Relaxed structures: Fm-3m LaSb(100) on Pnma SrZnO2(101)

4 cells of LaSb(100) on 2 of SrZnO2(101), with [001] along [010]; the film is strained by +1.9% and −2.8% in the plane and +0.4% along its normal. The learned potential PET-MAD placed the film on the substrate, for up to three pairs of terminations. DFT then relaxed up to 6 Å on each side of the interface, with the rest of the substrate held and the rest of the film rigid, and the same atoms of each slab alone.

The interface (16 La, 64 O, 16 Sb, 32 Sr and 32 Zn atoms), relaxed in r2SCAN+rVV10:
160
Lattice="6.6658 0 0 0 12.7135 0 0 0 44.8" pbc="T T F"
Zn 2.499 7.335 6.636
Zn 5.832 7.335 6.636
O 0.833 8.261 7.018
O 4.165 8.261 7.018
Sr 2.501 0.733 7.172
Sr 5.834 0.733 7.172
O 2.498 5.578 7.198
O 5.83 5.578 7.198
O 0.834 2.609 7.514
O 4.167 2.609 7.514
O 0.833 11.755 7.537
O 4.166 11.755 7.537
Zn 2.501 3.741 7.608
Zn 5.833 3.741 7.608
Sr 2.499 9.907 8.166
Sr 5.832 9.907 8.166
Sr 0.833 6.048 8.982
Sr 4.165 6.048 8.982
Zn 0.834 12.215 9.496
Zn 4.167 12.215 9.496
O 2.5 0.562 9.692
O 5.833 0.562 9.692
O 2.498 4.25 9.668
O 5.83 4.25 9.668
O 2.5 7.744 10.02
O 5.833 7.744 10.02
O 0.832 10.414 10.155
O 4.165 10.414 10.155
Sr 0.833 2.432 10.256
Sr 4.165 2.432 10.256
Zn 0.834 8.497 10.743
Zn 4.167 8.497 10.743
Zn 2.5 4.743 11.54
Zn 5.833 4.743 11.54
O 2.5 2.812 12.148
O 5.833 2.812 12.148
Sr 2.5 10.814 12.066
Sr 5.833 10.814 12.066
O 0.833 5.503 12.289
O 4.166 5.503 12.289
O 0.833 8.905 12.664
O 4.166 8.905 12.664
O 0.833 12.672 12.704
O 4.166 12.672 12.704
Zn 2.5 1.01 12.883
Zn 5.833 1.01 12.883
Sr 2.5 7.107 13.422
Sr 5.833 7.107 13.422
Sr 0.833 3.444 14.047
Sr 4.166 3.444 14.047
Zn 0.833 9.541 14.586
Zn 4.166 9.541 14.586
O 2.5 1.647 14.805
O 5.833 1.647 14.805
O 2.5 10.593 14.765
O 5.833 10.593 14.765
O 2.5 5.049 15.18
O 5.833 5.049 15.18
O 0.833 7.739 15.32
O 4.166 7.739 15.32
Sr 0.833 12.451 15.402
Sr 4.166 12.451 15.402
Zn 0.833 5.808 15.929
Zn 4.166 5.808 15.929
Zn 2.5 2.105 16.695
Zn 5.833 2.105 16.695
Sr 2.5 8.176 17.222
Sr 5.833 8.176 17.222
O 2.5 0.174 17.304
O 5.833 0.174 17.304
O 0.833 2.865 17.444
O 4.166 2.865 17.444
O 0.833 6.267 17.82
O 4.166 6.267 17.82
O 0.833 10.034 17.86
O 4.166 10.034 17.86
Zn 2.5 11.086 18.038
Zn 5.833 11.086 18.038
Sr 2.5 4.469 18.578
Sr 5.833 4.469 18.578
Sr 0.833 0.806 19.202
Sr 4.166 0.806 19.202
Zn 0.833 6.903 19.742
Zn 4.166 6.903 19.742
O 2.5 7.955 19.92
O 5.833 7.955 19.92
O 2.5 11.722 19.96
O 5.833 11.722 19.96
O 2.5 2.411 20.336
O 5.833 2.411 20.336
O 0.833 5.101 20.476
O 4.166 5.101 20.476
Sr 0.833 9.813 20.558
Sr 4.166 9.813 20.558
Zn 0.813 3.144 21.089
Zn 4.186 3.144 21.09
Zn 5.833 12.179 21.845
Zn 2.5 12.143 21.895
Sr 2.5 5.388 22.361
Sr 5.833 5.47 22.351
O 5.833 10.247 22.403
O 2.5 10.184 22.542
O 0.814 0.211 22.557
O 4.186 0.212 22.556
Zn 2.5 8.312 22.744
O 0.862 7.35 22.844
O 4.138 7.35 22.844
O 0.762 3.589 22.987
O 4.238 3.589 22.987
Zn 5.833 8.421 23.009
Sr 2.5 1.819 23.602
Sr 5.833 1.78 23.836
Sr 0.828 10.735 24.455
Sr 4.172 10.733 24.457
O 2.5 5.306 24.869
O 5.833 8.878 24.878
Zn 0.823 4.221 24.963
Zn 4.178 4.221 24.962
O 2.501 12.478 25.044
O 5.833 5.338 25.14
Sr 0.841 7.241 25.451
Sr 4.16 7.24 25.451
O 1.08 2.412 25.611
O 3.92 2.412 25.612
O 2.501 9.072 25.754
O 5.833 12.457 25.776
Zn 1.016 0.542 26.173
Zn 3.985 0.542 26.173
La 2.501 2.903 27.609
La 2.501 9.187 28.109
Sb 5.834 8.965 28.224
Sb 2.501 6.004 28.305
Sb 2.501 12.43 28.298
Sb 5.834 2.651 28.406
La 5.834 12.188 28.407
La 5.835 5.755 28.581
La 5.835 2.703 31.631
Sb 2.502 2.752 31.602
La 2.502 5.905 31.615
Sb 2.502 9.124 31.58
La 5.835 9.078 31.597
Sb 5.835 12.242 31.624
Sb 5.835 5.898 31.684
La 2.502 12.311 31.657
La 2.507 2.735 34.91
Sb 5.828 2.736 34.878
Sb 2.495 5.914 34.878
La 5.84 5.913 34.91
La 2.507 9.092 34.91
Sb 5.828 9.093 34.878
Sb 2.495 12.271 34.878
La 5.84 12.27 34.91
La 5.834 2.74 38.038
La 2.501 5.919 38.038
La 5.834 9.097 38.038
La 2.501 12.276 38.038
Sb 2.501 2.74 38.208
Sb 5.834 5.919 38.208
Sb 2.501 9.097 38.208
Sb 5.834 12.275 38.208

The strained slab of Fm-3m LaSb(100) alone (16 La and 16 Sb atoms), relaxed in r2SCAN+rVV10:
32
Lattice="6.6658 0 0 0 12.7135 0 0 0 23.04" pbc="T T F"
Sb 5.834 2.739 6.583
Sb 2.501 5.917 6.583
Sb 5.834 9.096 6.583
Sb 2.501 12.274 6.583
La 2.501 2.738 6.711
La 5.835 5.917 6.712
La 2.501 9.095 6.711
La 5.833 12.274 6.711
Sb 2.499 2.734 9.902
La 5.834 2.734 9.863
La 2.502 5.912 9.863
Sb 5.833 5.913 9.902
Sb 2.5 9.091 9.902
La 5.834 9.091 9.863
La 2.5 12.269 9.863
Sb 5.832 12.269 9.902
Sb 5.825 2.728 13.134
Sb 2.493 5.906 13.134
Sb 5.825 9.084 13.134
Sb 2.493 12.263 13.134
La 2.505 2.727 13.166
La 5.837 5.905 13.166
La 2.505 9.083 13.166
La 5.837 12.262 13.166
La 5.831 2.732 16.294
La 2.498 5.911 16.294
La 5.831 9.089 16.294
La 2.498 12.267 16.294
Sb 2.498 2.732 16.464
Sb 5.831 5.91 16.464
Sb 2.498 9.089 16.464
Sb 5.831 12.267 16.464

The interface (16 La, 64 O, 16 Sb, 32 Sr and 32 Zn atoms), relaxed in r2SCAN+rVV10:
160
Lattice="6.6658 0 0 0 12.7135 0 0 0 44.8" pbc="T T F"
Sr 0.834 8.679 6.706
Sr 4.166 8.679 6.706
Zn 0.835 2.182 6.855
Zn 4.168 2.182 6.855
O 2.501 3.225 6.879
O 5.834 3.225 6.879
O 2.498 6.949 6.915
O 5.832 6.949 6.915
O 2.498 10.3 7.439
O 5.831 10.3 7.439
Sr 0.833 5.063 7.456
Sr 4.166 5.063 7.456
O 0.831 0.495 7.562
O 4.163 0.495 7.562
Zn 0.832 11.342 7.856
Zn 4.165 11.342 7.856
Zn 2.499 7.295 8.858
Zn 5.832 7.295 8.858
Sr 2.498 0.746 9.349
Sr 5.831 0.746 9.349
O 2.497 5.438 9.402
O 5.83 5.438 9.402
O 0.833 8.13 9.441
O 4.166 8.13 9.441
O 0.832 11.559 9.893
O 4.165 11.559 9.893
O 0.834 2.646 9.977
O 4.167 2.646 9.977
Zn 2.501 3.643 10.113
Zn 5.834 3.643 10.113
Sr 2.499 9.82 10.564
Sr 5.832 9.82 10.564
Sr 0.833 6.057 11.318
Sr 4.166 6.057 11.318
Zn 0.833 12.179 11.816
Zn 4.166 12.179 11.816
O 2.5 0.517 11.994
O 5.833 0.517 11.994
O 2.5 4.284 12.034
O 5.833 4.284 12.034
O 2.5 7.686 12.41
O 5.833 7.686 12.41
Sr 0.833 2.375 12.632
Sr 4.166 2.375 12.632
O 0.833 10.377 12.55
O 4.166 10.377 12.55
Zn 0.833 8.446 13.159
Zn 4.166 8.446 13.159
Zn 2.5 4.743 13.925
Zn 5.833 4.743 13.925
O 2.5 2.812 14.534
O 5.833 2.812 14.534
Sr 2.5 10.814 14.452
Sr 5.833 10.814 14.452
O 0.833 5.503 14.674
O 4.166 5.503 14.674
O 0.833 8.905 15.05
O 4.166 8.905 15.05
O 0.833 12.672 15.09
O 4.166 12.672 15.09
Zn 2.5 1.01 15.268
Zn 5.833 1.01 15.268
Sr 2.5 7.107 15.807
Sr 5.833 7.107 15.807
Sr 0.833 3.444 16.432
Sr 4.166 3.444 16.432
Zn 0.833 9.541 16.971
Zn 4.166 9.541 16.971
O 2.5 10.593 17.15
O 5.833 10.593 17.15
O 2.5 1.647 17.19
O 5.833 1.647 17.19
O 2.5 5.049 17.566
O 5.833 5.049 17.566
O 0.833 7.739 17.706
O 4.166 7.739 17.706
Sr 0.833 12.451 17.788
Sr 4.166 12.451 17.788
Zn 0.833 5.808 18.314
Zn 4.166 5.808 18.314
Zn 2.5 2.105 19.081
Zn 5.833 2.105 19.081
Sr 2.5 8.176 19.607
Sr 5.833 8.176 19.607
O 2.5 0.174 19.689
O 5.833 0.174 19.689
O 0.833 2.865 19.829
O 4.166 2.865 19.829
O 0.833 6.267 20.205
O 4.166 6.267 20.205
O 0.833 10.034 20.245
O 4.166 10.034 20.245
Zn 2.5 11.086 20.423
Zn 5.833 11.086 20.423
Sr 2.482 4.526 20.878
Sr 5.85 4.525 20.878
Sr 4.166 0.742 21.633
Sr 0.833 0.753 21.6
Zn 4.166 6.938 22.059
O 2.539 7.995 22.208
O 5.793 7.995 22.208
Zn 0.833 6.965 22.314
O 2.517 11.661 22.375
O 5.815 11.661 22.375
O 2.463 2.376 22.744
O 5.87 2.376 22.744
O 0.833 5.08 22.79
O 4.166 5.16 22.802
Sr 0.833 9.766 22.915
Sr 4.166 9.756 22.95
Zn 4.166 3.242 23.24
Zn 0.833 3.262 23.363
Zn 2.578 11.997 24.303
Zn 5.754 11.997 24.303
O 0.833 7.457 24.541
Sr 2.522 5.502 24.725
Sr 5.811 5.502 24.726
O 4.166 0.321 24.752
O 2.319 10.15 24.933
O 6.013 10.15 24.933
O 0.833 0.051 24.968
O 4.166 3.612 25.1
O 0.833 3.729 25.397
Sr 2.503 1.958 25.553
Sr 5.83 1.958 25.553
O 4.166 7.394 25.627
Zn 2.347 8.346 25.576
Zn 5.986 8.346 25.575
La 0.833 10.897 26.739
Sb 0.833 7.464 27.777
La 4.166 7.395 28.079
Sb 4.164 10.563 28.103
Sb 4.166 4.087 28.196
La 0.833 4.19 28.297
Sb 0.833 1.026 28.378
La 4.166 0.87 28.686
Sb 0.833 4.232 31.529
La 0.832 7.446 31.493
Sb 4.165 7.364 31.463
La 4.165 10.508 31.483
La 0.833 0.985 31.619
La 4.166 4.223 31.554
Sb 0.832 10.555 31.581
Sb 4.165 1.011 31.706
Sb 0.826 1.022 34.815
La 4.171 1.021 34.847
La 0.838 4.2 34.847
Sb 4.159 4.201 34.815
Sb 0.826 7.379 34.815
La 4.171 7.378 34.847
La 0.838 10.557 34.847
Sb 4.159 10.558 34.815
La 0.831 1.027 37.975
La 4.164 4.205 37.975
La 0.831 7.384 37.975
La 4.164 10.562 37.975
Sb 4.165 1.027 38.145
Sb 0.832 4.205 38.145
Sb 4.165 7.384 38.145
Sb 0.832 10.562 38.145
